Relaxed structures: NbRe on amorphous Al2O3

The learned potential PET-MAD made the oxide and the electrode by melting and quenching. DFT then relaxed the atoms toward forces of 0.1 eV/Å.

A periodic stack of oxide and electrode (Al58Nb37O87Re37), relaxed in r2SCAN:
219
Lattice="10.5 0 0 0 10.5 0 0 0 26.8835" pbc="T T T"
O 7.656 8.454 0.104
O 10.14 10.113 0.174
Al 10.014 3.263 0.502
O 1.83 5.792 0.555
O 7.109 5.866 0.614
Al 0.219 6.235 0.825
O 4.552 1.63 1.239
O 1.263 3.087 1.193
O 4.05 4.47 1.221
O 9.112 1.88 1.261
O 6.586 3.438 1.406
O 2.6 9.494 1.446
Al 7.323 1.766 1.464
O 9.873 4.813 1.53
O 6.757 0.094 1.572
Al 5.002 10.321 1.573
Al 9.891 0.337 1.765
Al 7.339 8.92 1.818
O 5.503 8.56 1.854
Al 4.944 3.195 2.035
Al 2.745 5.395 1.954
O 0.25 7.593 2.034
O 0.847 0.949 2.444
Al 7.038 5.843 2.404
Al 1.818 8.269 2.476
O 3.042 7.044 2.64
O 8.964 9.557 2.605
O 7.838 7.397 2.724
Al 2.406 0.271 3.016
Al 1.261 2.733 2.966
Al 4.727 7.492 3.011
O 5.495 5.968 3.141
O 4.203 0.022 3.179
O 7.375 1.841 3.312
O 2.003 4.517 3.346
Al 9.58 4.612 3.279
Al 9.444 7.804 3.339
O 7.854 4.59 3.379
O 5.219 3.309 3.764
O 2.499 1.858 3.883
O 1.558 9.378 3.867
O 10.316 3.179 3.992
O 9.916 6.113 4.03
Al 7.002 3.363 4.341
O 4.738 8.386 4.554
Al 7.877 0.855 4.679
Al 4.835 10.149 4.777
O 9.627 0.565 4.947
Al 4.739 4.456 5.027
Al 2.205 4.963 5.088
O 3.703 5.913 5.082
O 9.842 8.242 5.062
Al 0.282 9.712 5.194
O 6.456 0.06 5.339
Al 9.912 2.294 5.627
O 8.054 2.471 5.556
Al 2.698 1.978 5.65
O 3.277 3.633 5.712
O 6.335 4.46 5.722
O 3.604 0.427 5.838
Al 9.991 6.539 5.762
Al 4.39 7.284 5.875
O 1.046 5.711 6.154
O 1.06 2.122 6.264
O 1.143 9.79 6.676
O 8.653 6.03 6.767
O 5.786 6.904 6.79
O 3.407 8.194 6.956
Al 6.884 5.548 7.165
Al 2.874 9.891 7.195
Nb 6.41 0.158 7.618
Nb 7.853 2.664 7.825
Nb 0.361 2.499 8.302
Nb 1.578 5.377 8.332
Nb 5.316 8.48 8.303
Re 8.494 8.591 8.699
Nb 0.5 9.658 8.733
Nb 9.337 5.392 8.787
Re 2.468 7.744 9.024
Re 8.657 0.619 9.181
Nb 4.342 5.582 9.409
Re 2.668 2.856 9.589
Re 6.782 4.495 9.617
Nb 3.337 0.2 9.694
Re 0.212 7.215 10.235
Nb 7.176 7.157 10.171
Re 8.822 2.923 10.341
Nb 6.429 10.043 10.318
Nb 5.392 2.153 10.359
Re 0.35 1.161 10.713
Nb 0.892 4.229 10.801
Re 4.426 8.063 10.796
Re 2.52 6.356 11.399
Nb 9.21 9.274 11.351
Re 4.083 4.134 11.499
Re 8.797 5.225 11.487
Nb 1.771 9.259 11.541
Nb 2.483 1.858 12.06
Re 6.048 5.986 12.128
Nb 8.015 1.074 12.221
Re 4.367 10.335 12.192
Nb 6.769 3.394 12.313
Re 6.385 8.682 12.549
Re 10.118 3.067 12.703
Re 8.503 7.282 12.918
Re 0.395 5.952 13.117
Re 0.2 0.468 13.258
Re 2.53 4.439 13.535
Nb 3.534 7.56 13.491
Re 0.299 8.412 13.582
Nb 4.43 2.065 13.994
Nb 8.188 4.812 14.095
Re 5.121 4.756 14.152
Re 2.534 10.087 14.281
Nb 8.053 9.779 14.545
Re 5.35 10.077 14.572
Re 1.694 2.211 14.703
Nb 6.18 7.228 14.808
Re 9.448 1.922 14.965
Nb 6.87 2.422 15.161
Re 0.469 4.402 15.218
Nb 9.185 6.86 15.624
Nb 1.506 7.482 15.736
Nb 3.348 5.478 16.044
Re 10.204 9.629 15.981
Re 4.049 8.485 16.235
Re 3.289 0.952 16.394
Re 6.666 5.271 16.408
Re 4.627 3.279 16.703
Re 8.971 3.848 16.717
Re 5.801 0.646 16.856
Re 0.58 1.607 17.016
Nb 7.265 8.573 16.966
Nb 8.438 0.813 17.233
Re 1.761 9.699 17.364
Re 0.544 5.527 17.543
Nb 2.324 3.317 17.925
Nb 5.156 6.664 17.922
Nb 6.73 3.082 18.1
Nb 10.255 8.179 18.311
Nb 8.164 6.007 18.425
Nb 4.237 9.58 18.495
Nb 2.374 7.262 18.645
Nb 9.79 2.913 18.862
Al 4.623 3.893 19.747
O 6.709 6.293 19.742
O 3.008 3.128 19.892
Al 0.373 5.205 19.911
Al 6.981 1.278 20.241
O 8.652 1.92 20.498
O 9.991 8.422 20.545
O 4.162 9.359 20.559
O 7.163 9.917 20.584
O 0.395 3.567 20.735
O 2.236 7.326 20.703
O 4.436 5.192 21.086
Al 5.862 6.216 21.241
O 0.995 1.196 21.303
Al 2.007 2.745 21.287
Al 8.617 9.225 21.263
O 10.495 5.886 21.498
Al 5.604 9.731 21.548
Al 0.67 7.546 21.626
O 5.841 1.097 21.729
Al 9.841 1.631 21.724
Al 3.43 8.278 21.837
O 5.822 7.876 21.901
O 9.263 0.064 22.304
O 3.081 1.655 22.398
O 1.849 9.069 22.416
Al 1.911 0.359 22.534
O 2.054 4.181 22.488
Al 0.266 4.43 22.533
O 6.585 5.688 22.838
O 8.174 8.427 22.817
Al 4.73 1.877 22.86
Al 3.551 5.05 22.882
O 10.102 2.792 23.007
O 3.571 6.949 23.034
O 4.431 9.71 23.042
O 4.828 3.632 23.106
Al 6.83 7.413 23.413
O 0.369 7.361 23.49
Al 6.311 4.232 23.815
Al 8.667 9.923 23.81
O 7.543 2.991 23.976
O 1.121 0.168 24.116
O 9.923 4.911 24.098
Al 1.128 8.83 24.127
O 7.053 10.237 24.431
O 5.203 1.309 24.515
Al 9.35 3.195 24.577
Al 9.612 6.564 24.566
Al 5.306 9.868 24.572
O 3.413 5.341 24.737
O 5.611 8.049 24.718
O 9.046 1.151 24.886
Al 7.238 1.465 24.883
O 7.818 6.802 24.864
Al 3.843 7.112 24.858
O 9.838 9.122 24.857
O 2.526 8.486 25.324
Al 0.185 0.71 25.571
O 5.904 4.405 25.562
O 0.369 2.616 25.804
O 3.597 2.978 26.063
O 8.725 3.781 26.243
Al 4.209 4.807 26.224
Al 6.546 7.118 26.249
Al 4.846 1.675 26.285
O 10.034 7.012 26.304
O 1.926 0.744 26.409
O 4.74 6.611 26.417
O 4.543 10.231 26.404
O 6.664 1.808 26.505
Al 9.322 8.648 26.468
Al 2.009 2.488 26.585
Al 2.8 9.748 26.58
Al 7.136 4.233 26.801

A periodic stack of oxide and electrode (Al58Nb37O87Re37), relaxed in r2SCAN:
219
Lattice="10.5 0 0 0 10.5 0 0 0 27.6406" pbc="T T T"
Al 8.684 8.893 0.003
Al 2.78 6.216 0.206
O 6.116 3.632 0.302
O 3.443 4.462 0.548
O 8.921 4.962 0.47
O 6.213 6.152 0.483
Al 0.293 0.832 0.551
O 3.958 1.627 0.648
Al 5.715 1.931 0.57
Al 3.483 10.392 0.839
O 1.665 10.183 0.929
Al 2.783 2.912 0.952
O 1.05 6.293 1.025
Al 7.229 4.848 1.058
Al 5.669 7.793 1.206
Al 1.089 8.236 1.155
O 4.012 6.968 1.438
O 9.785 8.523 1.387
Al 10.06 5.689 1.686
O 4.861 9.654 1.661
O 10.036 1.635 1.921
O 6.176 1.51 2.214
O 2.299 2.727 2.65
O 7.25 4.395 2.728
O 1.972 8.099 2.717
O 6.602 8.158 2.682
O 0.149 4.467 2.815
O 8.939 6.607 2.767
Al 6.258 10.119 2.782
O 8.095 10.194 2.788
Al 0.526 2.759 2.885
Al 3.3 6.879 3.072
Al 8.768 8.491 3.161
Al 6.401 2.913 3.315
Al 9.021 1.046 3.509
O 2.698 5.315 3.621
Al 8.074 5.531 3.962
O 7.839 2.312 4.09
Al 3.077 3.615 4.103
O 10.333 9.473 4.055
O 4.871 3.181 4.185
O 10.465 1.858 4.259
O 4.245 7.65 4.314
Al 1.353 8.578 4.268
Al 0.779 5.273 4.441
Al 6.101 7.862 4.515
O 5.949 9.867 4.549
O 6.535 6.092 4.609
O 8.003 8.2 4.837
O 9.489 5.217 4.967
O 1.035 6.978 4.977
O 1.536 3.744 5.124
O 2.488 9.364 5.382
O 8.607 0.517 5.505
Al 10.134 10.161 5.75
O 3.355 1.826 5.795
Al 0.549 2.438 5.835
Al 7.998 2.513 5.888
Al 6.899 10.491 5.892
Al 4.875 2.65 6.053
O 7.408 4.177 6.138
Al 3.785 8.134 6.067
O 6.402 1.668 6.333
Al 6.242 5.633 6.34
O 0.878 0.771 6.368
O 5.497 7.547 6.428
Al 2.681 0.321 6.538
O 9.581 3.034 6.546
O 4.816 4.405 6.526
Al 8.376 8.046 6.58
O 10.112 8.576 6.557
Al 9.076 4.846 6.752
Al 0.855 7.23 6.83
O 7.908 6.405 7.034
O 2.602 7.295 7.106
O 0.176 5.642 7.178
O 7.351 9.394 7.21
Re 4.522 4.395 8.539
Nb 5.737 8.603 8.62
Re 0.68 10.154 8.846
Re 0.118 5.606 9.217
Nb 7.742 6.477 9.236
Nb 2.703 7.367 9.221
Nb 3.585 10.334 9.193
Nb 8.248 9.707 9.318
Nb 6.921 1.738 9.377
Re 8.851 3.758 9.5
Re 4.993 6.462 9.784
Re 10.083 7.918 9.902
Re 9.625 1.334 9.958
Re 4.229 2.374 9.984
Re 2.551 4.739 9.987
Re 6.456 4.194 10.151
Re 1.806 1.826 10.262
Re 5.685 0.082 10.825
Re 1.515 9.425 10.943
Re 0.346 3.746 11.053
Nb 7.053 8.265 11.485
Nb 9.054 5.891 11.841
Nb 1.298 6.607 11.919
Nb 3.969 8.331 11.971
Nb 8.065 0.591 12.06
Nb 8.403 3.241 12.132
Re 3.802 5.704 12.062
Re 6.379 5.756 12.108
Nb 3.353 0.647 12.258
Nb 5.699 2.67 12.338
Re 9.643 8.827 12.258
Nb 0.366 1.195 12.462
Nb 2.591 3.45 12.71
Re 1.489 9.222 13.472
Nb 5.925 10.189 13.6
Nb 0.176 4.432 14.031
Re 7.339 4.648 14.212
Nb 5.332 7.318 14.229
Nb 8.029 7.308 14.24
Re 0.061 7.182 14.341
Re 4.788 4.661 14.369
Nb 2.682 6.654 14.53
Re 6.917 1.909 14.668
Re 4.272 1.968 14.674
Nb 9.356 9.957 14.691
Nb 1.574 1.224 14.84
Nb 9.356 2.253 14.84
Re 3.681 9.741 14.834
Nb 2.566 3.764 15.778
Nb 1.403 8.964 16.153
Nb 6.751 9.21 16.21
Nb 8.84 4.828 16.361
Re 6.463 6.317 16.382
Re 5.874 3.584 16.515
Re 0.994 5.943 16.525
Re 5.257 0.797 16.787
Re 4.324 8.321 16.787
Re 3.966 5.66 16.876
Nb 9.421 7.937 16.905
Re 10.147 0.507 17.091
Re 0.446 3.154 17.183
Nb 2.58 0.77 17.335
Re 7.983 2.072 17.278
Re 3.818 3.004 17.911
Re 7.766 10.169 18.207
Nb 2.192 7.55 18.275
Re 7.196 4.702 18.504
Re 9.782 5.892 18.527
Nb 2.044 4.717 18.817
Nb 7.366 7.334 18.78
Nb 5.015 9.754 18.781
Nb 10.456 9.383 19.014
Nb 9.349 3.3 19.134
Nb 6.063 2.204 19.161
O 3.55 8.401 19.993
O 1.404 10.346 20.552
Al 0.683 6.689 20.728
O 6.474 7.537 20.745
O 10.43 2.543 20.813
Al 6.181 4.679 20.895
Al 4.718 7.474 21.036
O 9.446 9.992 20.957
O 1.769 5.069 21.053
Al 0.072 0.835 21.221
O 5.878 2.9 21.211
O 4.585 5.658 21.244
Al 2.532 9.226 21.377
O 9.503 7.097 21.677
Al 0.816 3.7 21.812
Al 7.694 6.928 21.912
O 1.716 7.678 21.98
Al 3.364 4.646 22.112
O 4.322 8.751 22.243
Al 9.423 8.792 22.2
O 2.366 3.102 22.426
O 7.018 5.455 22.612
O 7.014 0.743 22.652
Al 5.806 2.212 22.843
O 7.796 8.453 22.948
O 10.125 1.198 23.007
O 10.38 4.456 23.009
O 2.35 10.228 22.975
O 4.584 3.698 23.329
Al 8.423 1.551 23.467
O 4.459 1.141 23.576
O 3.089 5.719 23.57
Al 2.216 7.227 23.625
O 10.314 9.233 23.613
Al 4.048 9.79 23.637
Al 7.071 9.84 23.73
Al 3.181 2.385 23.839
O 7.319 2.934 23.754
Al 0.924 0.18 23.983
Al 7.149 4.645 24.22
Al 10.351 5.31 24.448
O 0.701 6.877 24.576
O 3.174 8.392 24.587
O 1.66 1.658 24.703
O 5.656 9.548 24.729
O 8.175 0.341 24.829
Al 4.083 4.881 24.808
O 8.651 5.153 25.094
Al 10.413 8.398 25.154
O 3.146 3.453 25.384
O 5.807 4.836 25.419
O 1.076 9.715 25.625
Al 1.544 2.933 25.91
O 0.425 4.312 25.873
Al 2.596 8.967 26.114
O 3.797 5.967 26.334
O 9.204 8.033 26.267
Al 8.175 1.067 26.433
O 8.781 2.626 26.484
Al 9.252 4.238 26.518
Al 5.731 9.795 26.488
O 3.969 9.844 26.823
O 6.447 0.895 26.961
Al 5.108 5.028 27.175
O 9.295 0.109 27.422
O 2.137 7.885 27.359
O 1.366 2.282 27.587
O 6.783 8.789 27.575

A periodic stack of oxide and electrode (Al58Nb37O87Re37), relaxed in r2SCAN:
219
Lattice="10.5 0 0 0 10.5 0 0 0 27.1749" pbc="T T T"
O 1.059 4.794 0.048
O 4.36 2.223 0.086
O 3.851 5.244 0.14
O 6.035 10.491 0.091
O 10.056 7.452 0.192
O 6.633 3.794 0.382
Al 5.737 8.837 0.44
Al 4.92 3.874 0.536
O 0.287 1.688 0.838
O 7.402 8.263 0.895
Al 5.637 1.27 1.143
Al 0.504 3.45 1.102
Al 2.465 5.281 1.346
O 0.191 9.641 1.259
O 4.309 8.84 1.447
Al 7.752 3.477 1.682
O 1.28 6.604 1.775
O 9.507 3.917 1.948
Al 0.022 7.878 1.948
O 7.255 1.749 1.987
O 2.072 3.599 1.97
Al 0.542 0.542 2.278
O 4.672 3.808 2.329
O 5.882 6.774 2.464
O 4.574 1.186 2.577
O 9.065 6.919 2.632
Al 4.343 7.608 2.653
Al 7.45 7.68 2.667
O 2.177 0.801 2.816
Al 3.247 2.539 2.845
O 3.362 6.149 2.764
O 7.396 4.642 2.955
Al 5.683 5.083 3.075
Al 7.906 0.644 3.215
O 7.282 9.459 3.237
Al 3.636 10.342 3.33
O 9.691 0.69 3.368
Al 9.212 5.214 3.409
Al 1.734 6.608 3.561
O 0.767 8.182 3.703
O 3.952 8.672 3.981
O 0.404 5.456 4.079
O 2.777 2.857 4.589
O 7.337 7.307 4.623
O 5.499 5.296 4.783
O 7.78 1.103 4.918
O 3.868 0.281 5.047
Al 7.354 9.017 4.998
O 8.646 4.872 5.198
O 2.461 6.299 5.207
Al 9.617 0.698 5.257
Al 0.12 8.685 5.345
O 8.999 9.408 5.404
O 10.181 2.416 5.524
Al 7.129 5.79 5.502
Al 3.77 1.853 5.718
Al 4.106 5.947 5.727
O 0.715 10.359 5.678
Al 1.365 2.892 5.821
Al 0.821 5.869 5.812
Al 4.306 9.14 5.822
O 6.117 9.783 5.985
O 5.345 2.386 6.1
O 4.813 7.454 6.268
Al 6.728 1.234 6.402
O 0.118 7.312 6.435
Al 9.122 3.626 6.492
O 0.919 4.376 6.668
O 2.391 1.802 6.846
O 7.547 2.867 6.868
O 4.142 4.672 6.917
O 2.801 9.156 6.878
Al 1.637 0.048 7.226
O 6.742 5.39 7.186
Al 5.79 3.729 7.337
Nb 7.388 9.508 8.107
Nb 5.741 7.114 8.205
Nb 2.758 8.058 8.685
Nb 0.143 4.384 8.845
Nb 3.512 4.976 8.846
Nb 8.168 2.161 8.881
Re 9.776 7.075 8.864
Re 9.763 10.013 9.042
Re 0.272 1.83 9.094
Nb 2.979 2.302 9.11
Re 5.412 1.103 9.237
Nb 7.694 5.002 9.384
Re 4.951 9.127 9.746
Re 5.423 3.549 9.987
Re 7.586 7.575 10
Nb 2.088 10.39 10.01
Re 4.772 6.433 10.495
Re 7.242 10.258 10.566
Re 0.382 8.295 10.676
Nb 1.825 5.753 10.899
Re 9.84 3.467 11.235
Nb 9.673 0.789 11.316
Re 7.227 2.438 11.295
Re 1.714 2.278 11.515
Re 3.069 8.394 11.452
Nb 4.506 0.812 11.633
Nb 9.561 6.004 11.63
Re 3.651 3.923 11.839
Re 8.816 8.768 12.15
Nb 6.161 5.231 12.402
Nb 5.878 8.505 12.412
Nb 1.313 10.194 12.668
Re 3.627 6.454 13.003
Re 7.469 0.614 13.091
Nb 8.489 3.842 13.384
Nb 1.214 4.38 13.49
Re 5.731 2.696 13.57
Re 7.907 6.94 13.639
Nb 1.018 7.481 13.551
Nb 3.165 1.724 13.83
Nb 10.41 1.785 13.913
Re 3.438 9.377 13.863
Re 4.036 4.458 14.671
Re 5.494 7.049 14.705
Nb 9.183 9.579 14.688
Re 9.795 5.97 14.896
Nb 5.82 9.989 15.013
Re 7.825 1.78 15.281
Re 1.139 10.06 15.512
Nb 6.975 4.722 15.556
Re 1.737 2.554 15.741
Nb 3.061 7.63 15.717
Re 9.799 3.691 15.954
Nb 5.299 2.321 16.142
Re 1.6 5.262 16.134
Re 3.46 0.175 16.27
Nb 7.896 7.696 16.314
Re 0.399 7.758 16.456
Re 9.976 1.203 16.791
Re 4.561 5.567 16.943
Re 7.458 10.344 17.168
Re 5.107 8.306 17.366
Re 3.312 3.437 17.507
Nb 7.838 2.494 17.883
Nb 6.928 5.942 17.969
Nb 9.922 9.469 17.957
Nb 1.837 1.099 18.059
Nb 9.81 6.12 18.139
Re 2.376 8.991 18.079
Nb 5.054 0.249 18.264
Nb 0.375 3.54 18.314
Nb 2.519 6.171 18.355
Nb 5.559 3.39 18.752
Nb 6.976 8.696 19.074
Al 8.066 4.613 19.943
O 9.173 3.206 20.012
O 2.705 7.87 19.998
O 10.307 6.592 20.219
O 5.558 10.088 20.33
O 2.018 5.283 20.404
Al 1.127 9.648 20.462
Al 4 9.107 20.59
O 5.586 2.524 20.659
O 0.989 2.53 20.961
Al 1.494 6.918 20.965
O 8.179 8.59 21.011
O 10.327 0.285 21.14
O 2.714 10.372 21.104
Al 6.236 0.988 21.177
Al 9.722 2.036 21.238
Al 8.953 7.015 21.261
O 7.976 1.043 21.421
Al 1.926 3.966 21.498
O 7.848 5.609 21.471
Al 2.274 1.439 21.672
O 3.307 2.86 21.707
Al 8.832 10.025 21.724
O 0.745 8.449 21.752
Al 4.941 3.457 22.062
O 4.882 5.241 22.101
O 4.468 8.445 22.244
O 6.7 3.47 22.71
O 2.244 6.706 22.659
O 5.457 0.655 22.755
Al 6.671 5.299 22.787
O 9.578 7.004 22.941
Al 4.109 6.718 23
O 9.682 2.608 23.061
O 1.508 1.074 23.228
O 1.619 3.96 23.311
Al 0.79 7.496 23.405
O 9.102 10.084 23.494
Al 8.096 3.079 23.705
O 6.005 6.689 23.684
Al 4.823 9.651 23.68
O 4.572 3.16 23.946
Al 0.293 10.471 23.903
Al 0.837 2.499 24.132
Al 5.517 1.705 24.197
O 8.152 4.8 24.199
Al 3.08 4.019 24.383
Al 9.123 6.219 24.442
O 1.017 8.961 24.467
O 6.53 9.39 24.512
O 7.304 1.672 24.629
O 3.671 5.68 24.617
O 3.818 8.511 24.676
Al 7.954 10.478 24.835
O 4.339 0.613 24.941
O 0.305 6.354 24.944
Al 6.485 7.681 24.983
O 0.009 1.209 25.215
O 2.277 2.743 25.39
O 8.147 7.348 25.444
Al 2.405 8.955 25.597
Al 3.228 1.38 26.075
Al 3.9 6.614 26.088
O 8.995 9.96 26.251
O 2.069 0.007 26.436
O 5.437 7.486 26.409
O 2.329 7.395 26.494
Al 0.783 6.445 26.638
Al 0.157 0.315 26.816
Al 8.663 8.31 26.858

A periodic stack of oxide and electrode (Al58Nb37O87Re37), relaxed in r2SCAN:
219
Lattice="10.5 0 0 0 10.5 0 0 0 28.0949" pbc="T T T"
O 4.201 3.197 0.142
O 7.416 10.091 0.091
O 4.503 0.218 0.517
O 5.261 7.882 0.454
Al 3.417 1.691 0.569
Al 9.063 5.702 0.592
Al 9.265 9.978 0.718
Al 5.74 3.704 0.848
O 8.423 3.981 0.8
O 0.657 9.886 0.762
Al 1.998 5.924 0.875
Al 3.769 8.948 0.86
Al 6.191 0.406 1.032
O 9.41 1.241 0.984
O 6.602 2.153 1.076
O 0.249 5.528 1.165
O 7.855 6.724 1.15
Al 0.749 1.136 1.409
O 2.541 7.514 1.418
Al 6.276 6.896 1.722
Al 8.358 2.458 1.762
O 5.418 5.184 1.874
O 2.949 1.773 2.226
O 9.051 9.257 2.278
O 0.347 2.713 2.44
O 2.395 4.945 2.358
Al 0.634 4.456 2.637
O 3.72 9.312 2.667
O 6.377 10.192 2.653
O 0.711 0.31 3.113
Al 4.035 5.156 3.1
Al 2.823 7.858 3.135
O 6.618 7.727 3.293
O 7.83 2.387 3.391
Al 10.491 9.224 3.396
Al 7.728 9.233 3.499
O 4.143 6.814 3.645
Al 3.545 2.253 3.769
Al 4.946 9.957 3.764
Al 0.579 1.808 4.022
O 10.151 4.771 3.977
O 1.313 8.112 4.017
O 4.894 1.174 4.169
O 4.344 3.795 4.152
Al 6.672 1.674 4.461
O 9.205 8.827 4.545
O 2.038 2.62 4.641
Al 5.671 7.283 4.772
O 7.492 0.138 4.944
O 5.034 8.919 5.192
O 2.104 5.73 5.306
O 10.28 1.219 5.432
O 5.606 5.685 5.52
Al 9.77 4.946 5.648
Al 1.257 7.187 5.672
Al 2.054 4.074 5.781
O 6.312 2.682 5.872
O 7.231 7.52 5.942
Al 5.032 4.045 5.981
O 10.082 6.677 5.984
Al 8.91 7.979 6.045
Al 8.836 0.386 6.086
O 0.417 3.743 6.427
O 8.186 4.8 6.396
O 3.451 3.676 6.764
Al 6.764 6.009 6.962
O 1.499 8.329 6.984
O 9.355 9.419 7.007
O 8.742 1.918 7.098
Al 0.178 2.051 7.123
Al 7.479 3.318 7.149
Nb 5.508 9.15 7.432
O 1.136 0.518 7.594
O 5.975 4.395 7.572
Al 0.374 9.437 8.082
Nb 5.724 1.116 8.538
Nb 2.777 8.005 8.628
Re 3.307 0.402 8.662
Nb 2.774 3.436 8.832
Re 5.322 7.254 8.919
Nb 8.83 2.387 9.338
Nb 7.929 8.017 9.274
Re 1.082 1.609 9.603
Nb 5.939 3.816 9.594
Nb 9.307 5.335 9.757
Re 1.872 5.67 9.797
Re 7.697 10.484 9.906
Nb 5.24 9.396 10.526
Nb 0.392 7.509 10.572
Re 2.315 9.709 10.616
Re 3.811 1.804 10.766
Re 0.513 3.723 10.889
Nb 10.09 9.939 10.92
Re 3.702 7.016 11.046
Nb 6.311 6.126 11.143
Re 6.551 1.728 11.173
Re 3.736 4.438 11.197
Re 8.028 4.006 11.556
Re 9.334 1.7 11.769
Re 8.193 8.026 11.775
Nb 1.617 1.134 12.411
Nb 1.715 6.003 12.734
Nb 5.609 3.396 12.759
Re 4.577 0.512 12.866
Nb 7.323 10.445 12.925
Nb 9.646 5.845 12.951
Re 5.732 8.085 13.042
Nb 3.128 8.724 12.956
Re 0.469 8.613 13.33
Re 0.21 3.405 13.434
Re 7.144 5.699 13.49
Nb 4.305 5.786 13.673
Nb 3.075 3.154 13.829
Re 9.95 0.396 13.935
Nb 8.169 2.845 14.068
Nb 8.314 8.271 14.587
Nb 2.727 0.282 14.993
Re 5.663 1.583 15.104
Nb 5.43 9.408 15.204
Re 1.552 4.812 15.325
Re 0.275 6.904 15.367
Re 2.82 7.658 15.369
Re 5.93 4.148 15.486
Re 5.888 6.824 15.59
Re 8.093 0.292 15.682
Nb 8.584 5.363 15.675
Nb 0.25 2.176 15.785
Nb 0.515 9.409 16.06
Re 3.835 5.168 16.514
Re 3.604 2.37 16.555
Nb 8.032 2.727 17.056
Re 7.235 8.45 17.195
Re 3.273 9.646 17.292
Nb 5.895 0.329 17.59
Re 9.598 7.739 17.555
Re 1.337 0.812 17.743
Re 1.666 3.64 17.664
Nb 2.091 6.857 17.671
Re 4.743 7.668 17.663
Re 5.697 3.161 17.94
Nb 9.97 4.998 17.931
Re 9.06 0.043 17.977
Nb 6.791 5.566 18.12
Nb 3.665 4.324 19.05
Nb 0.682 9.074 19.006
Nb 3.417 1.385 19.073
Nb 10.343 2.367 19.298
Nb 7.722 1.465 19.531
O 8.204 5.751 19.73
Al 9.291 7.221 20.275
Al 9.145 4.509 20.582
O 0.108 8.584 20.909
O 2.91 1.325 21.091
O 3.322 4.082 21.082
O 10.29 5.853 21.235
O 0.362 2.302 21.429
O 8.093 7.984 21.488
O 8.229 0.763 21.621
Al 2.092 2.876 21.761
O 5.967 5.969 21.814
Al 4.405 5.12 22.01
Al 9.169 2.228 22.068
O 8.238 3.878 22.066
Al 1.28 5.829 22.229
Al 8.449 9.611 22.202
O 3.114 6.342 22.343
Al 0.786 8.866 22.456
Al 3.252 0.604 22.635
Al 6.702 7.463 22.625
O 2.462 9.463 22.675
Al 6.885 4.764 22.807
O 1.447 4.205 22.913
O 5.318 3.9 23.084
O 5.035 8.176 23.125
O 9.992 9.783 23.218
O 1.01 7.295 23.281
Al 3.289 7.875 23.254
O 4.803 0.519 23.427
O 2.964 2.293 23.381
O 7.24 9.174 23.437
O 9.203 2.21 23.874
O 7.345 6.158 23.89
Al 5.663 9.606 24.022
Al 4.784 2.45 24.186
Al 2.283 3.805 24.506
O 9.816 5.233 24.733
O 6.322 2.023 24.912
Al 9.92 3.482 24.95
O 2.005 5.537 25.015
Al 0.499 6.601 24.96
O 9.58 7.793 25.002
O 3.009 8.132 24.99
Al 9.823 9.566 24.966
Al 7.956 1.649 25.074
Al 8.38 6.497 25.344
O 1.016 2.813 25.405
O 3.872 3.589 25.375
O 8.361 10.456 25.522
O 3.139 0.763 25.67
O 5.249 9.25 25.794
Al 3.486 9.606 25.915
O 0.689 10.222 25.922
Al 1.583 1.295 26.217
O 8.672 2.909 26.157
O 4.596 6.307 26.19
Al 2.785 6.652 26.168
O 7.226 7.679 26.253
O 1.105 7.291 26.61
Al 5.553 7.651 26.728
Al 4.324 4.507 26.845
Al 7.893 9.221 26.758
O 8.675 5.58 26.921
Al 7.862 4.047 27.18
O 6.15 4.349 27.319
Al 0.885 8.957 27.337
O 9.496 8.896 27.392
O 2.82 9.031 27.439
O 2.857 5.413 27.567
O 1.758 1.605 27.981
